Relaxed structures from a DFT study of the Ga vacancy at the threading mixed (a+c) dislocation in GaN (P63mc)

They can include metastable forms and reference structures, such as a clean host or a free molecule. Learned potentials proposed many of the starting structures, and made any amorphous part.

The defect in the dipole's cell (Ga335N336, charge -2, net moment 1 μB), relaxed in r2SCAN:
671
Lattice="19.2073 -19.3712 2.4399 18.9034 19.3712 -3.2153 0 0 10.3674" pbc="T T T"
N 16.954 11.99 -1.873
N 21.711 9.216 -1.767
N 20.169 11.984 -1.759
N 23.336 11.997 -1.79
N 15.475 14.835 -1.836
N 18.723 14.767 -1.673
Ga 13.676 10.167 -1.552
N 21.917 14.763 -1.643
Ga 28.04 7.467 -1.473
N 17.444 17.567 -1.475
Ga 26.452 10.168 -1.362
N 20.621 17.535 -1.45
Ga 16.893 10.12 -1.276
Ga 15.336 12.95 -1.329
Ga 24.92 7.425 -1.181
Ga 23.303 10.16 -1.171
Ga 24.937 12.918 -1.183
Ga 26.618 4.715 -1.075
Ga 18.552 7.352 -1.133
Ga 21.765 7.389 -1.072
Ga 20.117 10.134 -1.145
Ga 18.57 12.901 -1.136
Ga 21.772 12.908 -1.091
Ga 17.139 15.7 -1.024
Ga 20.349 15.673 -0.951
Ga 20.346 4.614 -0.897
Ga 23.517 4.649 -0.914
Ga 28.589 2.113 -0.766
Ga 35.308 0.977 -0.681
Ga 32.2 1.239 -0.661
Ga 25.472 1.915 -0.676
Ga 19.065 18.453 -0.742
Ga 19.153 1.823 -0.609
Ga 22.316 1.866 -0.614
Ga 30.293 -0.481 -0.535
N 32.508 4.781 -0.538
Ga 21.07 -0.927 -0.28
Ga 24.23 -0.889 -0.305
Ga 27.349 -0.793 -0.343
Ga 34.108 3.797 -0.252
N 7.066 4.641 -0.288
Ga 12.849 0.539 -0.12
N 10.341 4.574 -0.115
N 8.852 7.396 -0.063
Ga 9.876 0.842 0.028
Ga 3.55 0.92 0.032
Ga 6.72 0.913 0.03
N 31.323 -4.405 0.105
Ga 26.223 -3.627 0.052
N 10.52 10.208 0.105
Ga 29.505 -3.568 0.248
Ga 5.425 3.697 0.249
N 12.112 7.323 0.221
Ga 16.797 -3.798 0.317
Ga 8.64 3.665 0.325
N 29.537 4.825 0.293
Ga 28.02 -6.375 0.392
N 13.701 4.412 0.4
Ga 7.198 6.471 0.448
N 13.72 10.177 0.422
N 27.992 7.476 0.47
Ga 11.917 3.578 0.555
Ga 31.189 4.078 0.628
Ga 10.42 6.415 0.639
N 15.328 7.28 0.595
N 26.409 10.187 0.584
N 15.375 12.964 0.64
Ga 31.276 -6.283 0.727
N 12.201 -4.766 0.719
N 16.917 10.12 0.69
Ga 15.397 -6.588 0.819
N 18.57 7.33 0.831
N 24.901 7.42 0.765
N 20.118 10.134 0.813
N 23.282 10.168 0.78
N 18.573 12.915 0.824
N 24.895 12.948 0.766
N 10.637 -7.426 0.88
N 33.472 -1.67 0.938
N 17.139 4.505 0.94
N 26.625 4.692 0.869
Ga 29.623 6.602 0.932
N 21.767 7.376 0.883
Ga 12.078 9.209 0.869
N 21.751 12.928 0.863
N 17.13 15.725 0.938
N 23.537 4.626 1.037
Ga 13.668 6.29 1.017
N 20.322 15.703 1.006
N 20.374 4.583 1.063
Ga 28.026 9.275 1.077
Ga 13.691 12.063 1.069
N 7.546 -7.38 1.238
Ga 13.845 -4.068 1.179
Ga 33.107 -3.542 1.207
N 28.646 2.046 1.178
Ga 15.274 9.176 1.189
N 19.04 18.493 1.212
Ga 12.273 -6.583 1.325
N 9.222 -4.659 1.265
N 35.343 1.026 1.277
N 32.25 1.306 1.262
N 22.341 1.836 1.343
N 25.499 1.883 1.281
Ga 26.518 6.535 1.348
Ga 16.929 11.984 1.345
N 30.285 -0.512 1.376
N 16.019 1.633 1.366
N 19.177 1.78 1.351
Ga 16.956 6.403 1.412
Ga 18.511 9.201 1.407
Ga 24.886 9.249 1.355
Ga 23.34 11.993 1.443
Ga 15.439 14.806 1.383
Ga 10.688 -9.235 1.495
N 6.155 -4.604 1.493
Ga 28.267 3.887 1.506
Ga 23.386 6.482 1.54
Ga 21.722 9.226 1.464
Ga 20.155 11.979 1.467
Ga 18.693 14.749 1.55
N 11.202 -1.981 1.564
N 24.247 -0.92 1.649
N 27.351 -0.824 1.588
Ga 15.633 3.502 1.612
Ga 20.199 6.453 1.561
Ga 21.897 14.748 1.586
N 4.889 -1.83 1.75
N 8.053 -1.846 1.68
N 14.772 -1.358 1.712
N 17.913 -1.057 1.733
N 21.09 -0.964 1.677
Ga 35.119 -0.854 1.694
Ga 25.167 3.741 1.71
N 34.137 3.863 1.685
Ga 9.162 -6.501 1.779
Ga 10.828 -3.821 1.846
Ga 32.102 -0.586 1.827
N 12.834 0.568 1.81
Ga 18.829 3.653 1.76
Ga 22.019 3.701 1.789
Ga 17.417 17.543 1.752
Ga 20.591 17.515 1.777
N 19.881 -3.75 2.027
N 23.045 -3.711 1.96
N 26.263 -3.659 2.014
N 3.581 0.944 1.988
N 6.747 0.941 1.985
N 9.891 0.883 1.98
Ga 27.176 1.058 2
Ga 30.392 1.533 2.009
N 23.053 -14.725 2.105
Ga 7.761 -3.706 2.131
Ga 17.682 0.828 2.118
Ga 20.822 0.912 2.095
Ga 23.989 0.957 2.065
Ga 33.821 2.026 2.07
N 19.88 -14.722 2.153
N 21.616 -11.98 2.249
N 24.817 -11.967 2.246
N 21.624 -6.486 2.19
N 24.822 -6.452 2.184
Ga 4.622 -3.69 2.247
N 29.549 -3.557 2.187
N 5.455 3.721 2.208
N 16.757 -14.657 2.299
N 20.085 -9.247 2.342
N 23.264 -9.222 2.257
N 26.484 -9.191 2.328
N 16.775 -3.879 2.254
Ga 29.034 -1.632 2.283
Ga 14.655 0.578 2.259
N 8.673 3.699 2.289
N 18.456 -11.97 2.387
N 18.472 -6.536 2.365
N 28.064 -6.381 2.357
Ga 19.568 -1.884 2.45
Ga 22.732 -1.837 2.4
Ga 25.898 -1.774 2.4
Ga 12.886 -1.409 2.41
Ga 9.703 -1.003 2.383
Ga 6.512 -0.929 2.443
N 31.114 3.664 2.43
N 7.223 6.489 2.409
Ga 19.583 -18.449 2.49
Ga 16.4 -2.033 2.538
Ga 3.333 -0.922 2.472
N 11.949 3.594 2.513
N 16.927 -9.253 2.589
N 10.457 6.43 2.606
Ga 21.449 -15.683 2.696
N 15.316 -11.93 2.675
N 31.341 -6.29 2.709
Ga 21.505 -4.621 2.697
Ga 24.695 -4.572 2.687
Ga 11.559 1.698 2.714
Ga 2.023 1.848 2.706
Ga 8.375 1.818 2.719
Ga 5.196 1.851 2.697
Ga 18.297 -15.673 2.782
Ga 23.206 -12.907 2.836
Ga 23.242 -7.366 2.847
N 15.337 -6.552 2.758
Ga 32.698 4.707 2.757
N 12.115 9.196 2.841
Ga 20.038 -12.922 2.906
Ga 21.687 -10.154 2.923
Ga 24.87 -10.121 2.91
Ga 20.087 -7.413 2.942
Ga 26.451 -7.313 2.918
Ga 18.394 -4.684 2.857
Ga 27.98 -4.458 2.857
Ga 7.084 4.615 2.933
N 29.592 6.45 2.873
Ga 28.08 -10.108 3.04
N 13.779 -9.229 2.985
N 13.726 -3.772 2.996
N 13.734 6.298 2.996
N 27.984 9.218 3.016
N 13.725 12.058 3.042
Ga 16.906 -12.894 3.111
Ga 18.537 -10.17 3.087
Ga 10.349 4.532 3.097
N 12.175 -11.877 3.166
Ga 16.963 -7.444 3.218
Ga 29.682 -7.263 3.152
N 33.114 -3.536 3.165
Ga 8.842 7.383 3.153
N 15.31 9.167 3.162
N 12.211 -6.519 3.264
Ga 15.318 -4.719 3.322
N 26.471 6.485 3.287
N 24.86 9.229 3.301
Ga 10.488 10.203 3.317
N 16.957 11.99 3.312
Ga 15.399 -10.155 3.406
N 10.631 -9.195 3.436
Ga 31.353 -4.404 3.353
N 28.226 3.79 3.444
N 16.984 6.379 3.379
Ga 12.076 7.301 3.43
N 18.529 9.193 3.369
N 21.717 9.214 3.417
N 20.172 11.983 3.425
N 23.339 11.994 3.394
N 15.482 14.838 3.354
Ga 13.803 -12.816 3.485
N 15.549 3.522 3.542
N 20.191 6.428 3.519
N 23.355 6.451 3.491
N 18.726 14.766 3.512
N 21.92 14.762 3.541
N 35.11 -0.81 3.645
Ga 13.76 4.424 3.645
Ga 13.679 10.166 3.633
Ga 13.837 -7.446 3.655
N 9.102 -6.456 3.722
N 32.095 -0.562 3.747
N 18.782 3.624 3.718
N 21.971 3.661 3.743
N 25.115 3.693 3.655
Ga 29.975 4.635 3.719
Ga 28.101 7.402 3.7
N 20.626 17.536 3.735
N 17.458 17.569 3.71
Ga 12.262 -10.11 3.849
N 10.734 -3.734 3.782
Ga 15.299 7.291 3.805
Ga 26.47 10.146 3.821
N 30.273 1.31 3.937
Ga 16.896 10.119 3.908
Ga 15.339 12.953 3.856
Ga 12.349 -4.726 3.964
N 20.765 0.865 4.048
N 23.92 0.907 4.021
N 27.092 1.008 3.959
N 33.795 2.088 4.021
Ga 24.943 7.418 4.005
Ga 20.121 10.133 4.039
Ga 23.311 10.155 4.012
Ga 18.572 12.9 4.048
Ga 24.943 12.909 4
Ga 10.707 -7.415 4.124
N 7.698 -3.657 4.077
N 17.631 0.792 4.067
Ga 26.692 4.714 4.095
Ga 18.557 7.351 4.051
Ga 21.775 7.387 4.112
Ga 21.775 12.906 4.092
N 4.577 -3.653 4.199
N 28.891 -1.713 4.178
Ga 33.463 -1.707 4.191
N 14.62 0.554 4.193
Ga 17.098 4.558 4.154
Ga 17.141 15.701 4.158
Ga 20.351 15.673 4.232
N 12.83 -1.326 4.347
N 9.646 -0.952 4.343
Ga 20.358 4.614 4.286
Ga 23.549 4.648 4.267
N 19.617 -18.421 4.446
N 19.515 -1.935 4.404
N 22.675 -1.887 4.354
N 25.833 -1.832 4.354
N 3.292 -0.883 4.427
N 6.459 -0.884 4.4
Ga 28.628 2.09 4.427
Ga 19.07 18.453 4.442
Ga 7.578 -7.386 4.481
Ga 9.253 -4.689 4.508
N 16.397 -2.108 4.489
Ga 35.294 0.992 4.5
Ga 32.136 1.302 4.539
Ga 25.482 1.925 4.516
N 21.459 -4.658 4.65
N 24.673 -4.606 4.647
Ga 30.325 -0.584 4.59
Ga 15.995 1.712 4.588
Ga 19.155 1.824 4.576
Ga 22.321 1.869 4.571
N 32.493 4.848 4.608
N 21.478 -15.659 4.65
N 18.326 -15.641 4.732
Ga 6.149 -4.622 4.728
N 11.498 1.779 4.673
N 1.982 1.886 4.66
N 5.158 1.889 4.653
N 8.338 1.864 4.676
N 23.222 -12.889 4.792
N 23.227 -7.38 4.802
N 18.322 -4.735 4.802
N 28.008 -4.485 4.828
Ga 11.151 -2.07 4.796
Ga 27.373 -0.779 4.836
N 20.043 -12.9 4.856
N 21.68 -10.148 4.875
N 24.88 -10.116 4.868
N 20.049 -7.426 4.89
N 26.464 -7.325 4.879
Ga 8.022 -1.882 4.906
Ga 14.742 -1.279 4.95
Ga 21.073 -0.924 4.904
Ga 24.233 -0.881 4.88
N 7.065 4.638 4.896
N 18.513 -10.159 5.032
N 28.106 -10.111 5.006
Ga 4.859 -1.853 4.978
Ga 17.895 -0.996 4.955
Ga 34.004 3.83 4.967
N 16.895 -12.859 5.054
N 29.724 -7.286 5.124
Ga 12.85 0.538 5.064
N 10.341 4.572 5.069
N 8.851 7.39 5.12
Ga 18.065 -17.504 5.194
N 16.903 -7.464 5.16
Ga 23.034 -3.674 5.184
Ga 26.27 -3.617 5.225
Ga 9.876 0.841 5.212
Ga 3.549 0.921 5.216
Ga 6.72 0.913 5.214
Ga 23.084 -14.751 5.333
N 15.354 -10.149 5.345
N 15.207 -4.807 5.259
N 31.381 -4.395 5.321
Ga 19.875 -3.71 5.258
N 10.518 10.194 5.289
Ga 19.924 -14.758 5.389
N 13.75 -12.815 5.407
Ga 21.628 -6.46 5.422
Ga 24.814 -6.42 5.409
Ga 5.423 3.696 5.433
N 12.113 7.318 5.405
Ga 21.642 -11.992 5.482
Ga 24.826 -11.974 5.47
Ga 23.271 -9.212 5.486
Ga 26.476 -9.178 5.546
Ga 16.799 -3.798 5.5
Ga 29.671 -3.384 5.549
Ga 8.64 3.664 5.509
Ga 16.822 -14.712 5.561
Ga 18.501 -11.992 5.629
Ga 20.111 -9.241 5.578
N 13.765 -7.472 5.595
Ga 18.497 -6.51 5.605
Ga 28.051 -6.332 5.559
N 13.703 4.41 5.585
N 29.616 4.752 5.614
Ga 7.196 6.467 5.631
N 27.998 7.461 5.637
N 13.722 10.169 5.606
Ga 11.917 3.576 5.739
N 12.199 -10.133 5.787
Ga 16.975 -9.27 5.832
Ga 10.42 6.412 5.822
N 15.33 7.278 5.779
N 26.412 10.182 5.765
N 15.372 12.96 5.824
Ga 15.373 -11.977 5.933
Ga 31.286 -6.287 5.918
N 12.201 -4.77 5.902
N 16.918 10.119 5.874
N 24.896 12.946 5.949
Ga 15.398 -6.59 6.003
N 26.615 4.685 6.034
N 18.571 7.329 6.015
N 24.908 7.415 5.952
N 20.119 10.133 5.996
N 23.284 10.166 5.963
N 18.572 12.914 6.008
N 21.751 12.927 6.046
N 10.64 -7.437 6.063
N 33.509 -1.655 6.142
N 17.14 4.504 6.124
Ga 29.638 6.557 6.087
N 21.771 7.374 6.067
Ga 12.078 9.203 6.051
N 17.123 15.722 6.121
Ga 13.84 -9.273 6.229
N 20.377 4.581 6.247
N 23.544 4.619 6.219
Ga 13.669 6.288 6.201
Ga 28.029 9.259 6.248
N 20.319 15.702 6.189
N 30.447 -1.333 6.337
Ga 13.686 12.057 6.251
Ga 12.283 -11.944 6.417
N 7.554 -7.395 6.424
N 9.224 -4.664 6.448
Ga 13.846 -4.072 6.361
Ga 33.104 -3.525 6.387
N 28.696 1.98 6.368
Ga 15.275 9.174 6.373
N 19.033 18.491 6.397
Ga 12.274 -6.588 6.509
N 35.328 1.025 6.458
N 32.138 1.258 6.49
N 16.02 1.633 6.55
N 19.181 1.78 6.535
N 22.35 1.832 6.529
N 25.527 1.867 6.476
Ga 26.531 6.525 6.526
Ga 24.889 9.246 6.537
Ga 16.928 11.984 6.527
Ga 28.248 3.832 6.617
Ga 16.957 6.402 6.596
Ga 18.512 9.2 6.591
Ga 21.723 9.225 6.646
Ga 23.341 11.991 6.626
Ga 15.423 14.804 6.557
Ga 10.699 -9.248 6.682
N 6.158 -4.61 6.677
N 11.204 -1.984 6.747
Ga 20.201 6.451 6.744
Ga 23.39 6.476 6.72
Ga 20.155 11.978 6.65
Ga 18.689 14.748 6.732
N 24.263 -0.927 6.835
N 27.424 -0.874 6.804
Ga 15.632 3.503 6.794
Ga 21.895 14.747 6.769
N 4.891 -1.832 6.934
N 8.055 -1.849 6.863
N 14.774 -1.356 6.896
N 17.916 -1.056 6.916
N 21.096 -0.966 6.861
Ga 35.126 -0.858 6.88
Ga 18.83 3.652 6.943
Ga 25.174 3.73 6.896
N 34.051 3.85 6.904
Ga 17.407 17.537 6.933
Ga 9.166 -6.507 6.962
Ga 10.829 -3.823 7.029
Ga 32.026 -0.635 7.007
N 12.834 0.567 6.993
Ga 22.022 3.698 6.97
Ga 20.587 17.514 6.961
N 18.024 -17.459 7.148
N 23.045 -3.713 7.142
N 19.882 -3.749 7.21
N 26.265 -3.686 7.192
N 3.579 0.944 7.172
N 6.747 0.94 7.169
N 9.891 0.882 7.164
Ga 24.003 0.951 7.249
Ga 27.222 1.024 7.192
Ga 30.492 2.034 7.242
Ga 33.792 1.987 7.224
N 19.873 -14.725 7.34
N 23.051 -14.727 7.289
Ga 7.763 -3.709 7.314
Ga 17.684 0.829 7.301
Ga 20.827 0.911 7.278
N 21.612 -11.982 7.433
N 24.814 -11.973 7.428
N 23.261 -9.226 7.441
N 21.622 -6.487 7.374
N 24.817 -6.462 7.368
N 16.776 -3.877 7.438
Ga 4.625 -3.693 7.431
Ga 14.656 0.578 7.443
N 5.451 3.72 7.392
N 16.738 -14.669 7.505
N 20.082 -9.247 7.526
N 26.477 -9.211 7.508
N 18.472 -6.534 7.548
N 28.048 -6.442 7.524
N 29.553 -3.711 7.504
N 8.671 3.698 7.472
N 18.45 -11.97 7.574
Ga 19.571 -1.884 7.633
Ga 22.739 -1.839 7.583
Ga 25.913 -1.794 7.57
Ga 29.067 -1.755 7.57
Ga 12.888 -1.413 7.595
Ga 9.704 -1.004 7.567
Ga 6.513 -0.931 7.627
N 30.848 3.86 7.635
N 7.22 6.487 7.593
Ga 19.579 -18.447 7.673
Ga 16.402 -2.031 7.721
Ga 3.335 -0.923 7.656
N 11.948 3.594 7.696
N 16.926 -9.246 7.774
Ga 32.498 4.671 7.79
N 10.455 6.429 7.79
Ga 21.444 -15.684 7.88
N 15.302 -11.915 7.872
N 15.337 -6.547 7.942
N 31.341 -6.321 7.893
Ga 21.503 -4.622 7.879
Ga 24.687 -4.581 7.866
Ga 11.559 1.697 7.897
Ga 2.019 1.847 7.889
Ga 8.375 1.817 7.902
Ga 5.195 1.85 7.881
Ga 18.28 -15.673 7.971
Ga 23.202 -12.91 8.02
Ga 23.237 -7.371 8.03
Ga 18.394 -4.683 8.041
Ga 27.93 -4.553 8.023
N 29.51 6.578 8.028
N 12.113 9.195 8.025
Ga 20.031 -12.924 8.09
Ga 21.683 -10.157 8.107
Ga 24.863 -10.131 8.092
Ga 20.085 -7.413 8.126
Ga 26.437 -7.342 8.096
Ga 7.082 4.613 8.117
Ga 28.078 -10.116 8.223
N 13.775 -9.221 8.168
N 13.725 -3.768 8.177
N 13.732 6.298 8.179
N 27.96 9.257 8.194
N 13.716 12.059 8.227
Ga 16.884 -12.896 8.288
Ga 18.531 -10.171 8.271
Ga 29.679 -7.281 8.332
N 33.089 -3.545 8.347
Ga 10.348 4.531 8.281
Ga 8.84 7.38 8.337
N 15.307 9.169 8.346
N 12.17 -11.86 8.355
Ga 16.962 -7.441 8.402
N 12.209 -6.515 8.448
Ga 15.318 -4.714 8.505
Ga 31.297 -4.417 8.505
N 26.448 6.491 8.477
N 24.851 9.236 8.485
Ga 10.485 10.198 8.5
Ga 15.392 -10.153 8.59
N 10.628 -9.19 8.621
N 28.055 3.734 8.559
N 16.981 6.379 8.562
Ga 12.074 7.3 8.614
N 18.526 9.194 8.553
Ga 13.76 -12.87 8.673
N 15.545 3.522 8.724
Ga 29.62 4.801 8.735
N 20.184 6.427 8.702
N 23.34 6.45 8.672
Ga 13.835 -7.441 8.838
N 35.09 -0.819 8.835
N 25.065 3.682 8.843
Ga 13.757 4.423 8.828
N 9.1 -6.455 8.905
N 32.04 -0.58 8.942
N 18.774 3.622 8.901
N 21.951 3.656 8.925
Ga 12.259 -10.107 9.034
N 10.732 -3.733 8.966
Ga 15.296 7.292 8.989
Ga 12.348 -4.723 9.148
N 27.091 0.976 9.144
N 30.29 1.396 9.101
N 20.761 0.861 9.232
N 23.914 0.895 9.203
N 33.82 2.078 9.173
Ga 10.705 -7.413 9.307
N 7.697 -3.657 9.261
Ga 33.431 -1.734 9.342
N 17.629 0.791 9.251
Ga 17.092 4.558 9.337
N 4.576 -3.654 9.383
N 14.619 0.554 9.377
N 22.671 -1.892 9.537
N 25.829 -1.855 9.523
N 28.958 -1.76 9.496
N 12.829 -1.326 9.531
N 9.645 -0.951 9.527
N 19.609 -18.419 9.631
N 19.513 -1.937 9.588
N 3.29 -0.884 9.611
N 6.458 -0.884 9.583
Ga 7.578 -7.391 9.662
Ga 9.251 -4.688 9.692
N 16.395 -2.108 9.672
N 21.467 -15.659 9.835
N 21.45 -4.663 9.833
N 24.649 -4.618 9.828
Ga 15.993 1.712 9.771
N 1.984 1.886 9.843
N 5.158 1.89 9.837
N 18.299 -15.641 9.922
Ga 6.149 -4.624 9.911
N 11.497 1.78 9.856
N 8.338 1.865 9.86
N 20.034 -12.903 10.041
N 23.216 -12.892 9.975
N 23.219 -7.387 9.986
N 18.318 -4.737 9.986
N 27.91 -4.559 9.99
Ga 11.149 -2.07 9.98
N 21.674 -10.152 10.059
N 24.873 -10.124 10.052
N 20.044 -7.43 10.074
N 26.445 -7.347 10.063
Ga 8.021 -1.882 10.089
Ga 14.741 -1.279 10.133
Ga 17.894 -0.996 10.138
N 16.876 -12.868 10.234
N 18.505 -10.165 10.217
N 28.102 -10.115 10.19
Ga 4.857 -1.854 10.161
N 16.899 -7.467 10.346
N 29.709 -7.292 10.31
Ga 18.055 -17.505 10.378
N 15.204 -4.805 10.443
Ga 19.869 -3.712 10.443
Ga 23.02 -3.678 10.37
Ga 23.078 -14.753 10.517
N 15.343 -10.156 10.533
Ga 19.907 -14.76 10.57
N 13.714 -12.829 10.631
Ga 21.622 -6.464 10.606
Ga 24.802 -6.429 10.593
Ga 16.773 -14.722 10.723
Ga 21.635 -11.996 10.664
Ga 24.822 -11.979 10.654
Ga 23.266 -9.217 10.67
Ga 26.467 -9.191 10.733
Ga 18.487 -12.001 10.808
Ga 20.104 -9.246 10.761
N 13.763 -7.469 10.779
Ga 18.493 -6.513 10.789
N 12.192 -10.116 10.975
Ga 16.968 -9.276 11.014
Ga 15.354 -11.991 11.098
Ga 13.837 -9.269 11.412
Ga 12.252 -11.924 11.593
N 18.029 -17.46 12.333
